Relaxed structures from a DFT study of interstitial F at the Σ5 (310)[001] symmetric tilt grain boundary in θ-CuAl2

They can include metastable forms and reference structures, such as a clean host or a free molecule. Learned potentials proposed many of the starting structures, and made any amorphous part.

A slab (Al112Cu56F), relaxed in r2SCAN with the first 28 atoms held:
169
Lattice="9.5995 0 0 -2.3999 9.4891 0 0 0 38.23" pbc="T T F"
Cu -1.171 4.779 16.171
Cu 1.175 4.779 16.171
Cu 3.628 4.779 16.171
Cu 5.974 4.779 16.171
Al 2.402 2.585 16.505
Al 7.201 2.585 16.505
Al 0.002 8.845 16.641
Al 4.801 8.845 16.641
Al 0.002 6.408 18.136
Al 4.801 6.408 18.136
Cu 1.198 1.093 18.152
Cu 3.605 1.093 18.152
Cu 5.998 1.093 18.152
Cu 8.405 1.093 18.152
Al 0.002 3.423 18.158
Al 4.801 3.423 18.158
Al 2.402 5.254 18.166
Al 7.201 5.254 18.166
Al 2.402 8.339 18.163
Al 7.201 8.339 18.163
Al 0.002 8.835 19.67
Al 4.801 8.835 19.67
Al 2.402 2.576 19.808
Al 7.201 2.576 19.808
Cu -1.171 4.767 20.154
Cu 1.176 4.767 20.154
Cu 3.628 4.767 20.154
Cu 5.975 4.767 20.154
Al 2.412 0.142 6.519
Al 7.211 0.142 6.518
Al 0.01 6.917 6.591
Al 4.81 6.917 6.591
Cu -1.178 4.749 6.792
Cu 3.622 4.749 6.792
Cu 6.002 4.75 6.79
Cu 1.202 4.75 6.79
Al 2.413 8.763 7.141
Al 7.212 8.763 7.141
Al 0.01 2.618 7.184
Al 4.81 2.617 7.182
Al 2.409 3.215 8.348
Al 7.208 3.215 8.348
Al 2.414 6.343 8.288
Al 7.213 6.343 8.287
Cu 1.214 0.98 8.628
Cu 3.604 0.98 8.628
Cu 6.014 0.98 8.628
Cu 8.404 0.98 8.628
Al 0.016 5.066 9.022
Al 4.816 5.066 9.022
Al 0.011 8.248 8.977
Al 4.81 8.248 8.977
Al 0.005 2.605 10.166
Al 4.804 2.605 10.167
Al 2.411 8.931 10.277
Al 7.21 8.931 10.275
Cu -1.19 6.698 10.548
Cu 1.217 6.699 10.548
Cu 3.61 6.698 10.548
Cu 6.016 6.698 10.547
Al 2.412 4.452 10.758
Al 7.211 4.452 10.759
Al 2.406 1.226 10.88
Al 7.206 1.226 10.88
Al 0.007 5.128 12.144
Al 4.807 5.128 12.143
Al 0.008 8.325 12.115
Al 4.808 8.325 12.115
Cu 1.205 2.886 12.399
Cu 3.602 2.887 12.403
Cu 6.005 2.886 12.4
Cu 8.402 2.886 12.403
Al 0.004 0.638 12.688
Al 4.803 0.638 12.689
Al 2.411 6.975 12.779
Al 7.212 6.975 12.778
Al 2.399 4.541 13.942
Al 7.2 4.541 13.942
Al 2.402 1.351 14.064
Al 7.203 1.351 14.064
Cu -1.194 8.603 14.369
Cu 1.201 8.601 14.369
Cu 3.606 8.603 14.37
Cu 6 8.601 14.367
Al 0.002 6.339 14.54
Al 4.802 6.34 14.541
Al 0.003 3.156 14.627
Al 4.803 3.157 14.627
Al -0.001 0.77 15.909
Al 4.799 0.772 15.909
Al 2.401 6.984 15.893
Al 7.201 6.985 15.892
Al 0.002 0.753 20.404
Al 4.8 0.752 20.407
Al 2.398 6.975 20.435
Al 7.203 6.973 20.431
Al 0.006 3.14 21.682
Al 4.803 3.14 21.685
Al 0.001 6.326 21.783
Al 4.801 6.325 21.781
Cu 5.999 8.586 21.949
Cu -1.193 8.587 21.951
Cu 1.2 8.59 21.963
Cu 3.606 8.59 21.954
Al 2.405 1.332 22.249
Al 7.201 1.329 22.249
Al 2.402 4.526 22.383
Al 7.202 4.525 22.383
Al 2.408 6.959 23.546
Al 7.212 6.96 23.545
Al 0.007 0.615 23.636
Al 4.804 0.614 23.658
Cu 1.206 2.856 23.904
Cu 3.603 2.857 23.906
Cu 6.008 2.852 23.904
Cu 8.405 2.855 23.899
Al 0.006 5.108 24.166
Al 4.808 5.106 24.162
Al 0.002 8.312 24.218
Al 4.808 8.323 24.204
Al 2.411 1.217 25.47
Al 7.208 1.221 25.472
Al 2.406 4.441 25.519
Al 7.211 4.435 25.518
Cu -1.183 6.678 25.795
Cu 1.206 6.683 25.792
Cu 3.608 6.702 25.765
Cu 6.014 6.697 25.762
Al 0.009 2.583 26.14
Al 4.808 2.572 26.142
Al 2.4 8.934 26.101
Al 7.223 8.928 26.062
Al 4.816 5.033 27.238
Al 0.009 5.013 27.327
Al 4.821 8.245 27.403
Al 0.007 8.218 27.476
Cu 1.225 0.967 27.711
Cu 8.402 0.972 27.712
Cu 3.608 0.988 27.767
Cu 6.013 0.992 27.771
Al 2.404 3.201 27.918
Al 7.211 3.204 27.927
Al 2.394 6.383 28.003
Al 7.222 6.393 28.005
Al 2.425 8.805 29.204
Al 7.207 8.826 29.205
Al 0.009 2.498 29.273
Al 4.81 2.53 29.445
Cu 3.618 4.766 29.425
Cu 6.002 4.77 29.431
Cu -1.192 4.724 29.576
Cu 1.208 4.72 29.569
Al 4.811 6.985 29.766
Al 0.003 6.913 29.862
Al 2.44 0.678 30.053
Al 7.185 0.714 30.065
Al 2.555 3.224 31.137
Al 2.442 6.242 31.134
Al 7.171 6.29 31.113
Al 7.063 3.249 31.164
Cu 1.231 8.408 31.38
Cu 3.604 8.431 31.387
Cu -1.196 8.452 31.4
Cu 6.014 8.479 31.401
Al 0.031 1.132 31.647
Al 0.015 3.822 31.683
Al 4.809 4.757 31.699
Al 4.795 1.099 31.827
F 4.779 1.683 33.387
